Relaxed crystal structures

Sc2TiO5 (Pnma), relaxed in r2SCAN:
{"group": "Pnma", "cell": {"a": 8.991, "b": 6.046, "c": 5.647}, "sites": [["Sc", "8d", 0.1767, -0.0001, 0.0146], ["Ti", "4c", 0.006, 0.25, 0.5692], ["O", "4c", 0.0037, 0.25, 0.9499], ["O", "4c", 0.1856, 0.25, 0.3328], ["O", "4c", 0.2948, 0.25, 0.8121], ["O", "8d", 0.0945, 0.5263, 0.6547]]}

La2ZrO5 (Pnma), relaxed in r2SCAN:
{"group": "Pnma", "cell": {"a": 9.975, "b": 6.911, "c": 6.245}, "sites": [["La", "8d", 0.1718, 0.003, 0.0328], ["Zr", "4c", 0.0052, 0.25, 0.5553], ["O", "4c", 0.0063, 0.25, 0.9293], ["O", "4c", 0.1814, 0.25, 0.3523], ["O", "4c", 0.301, 0.25, 0.8313], ["O", "8d", 0.0838, 0.5257, 0.6571]]}
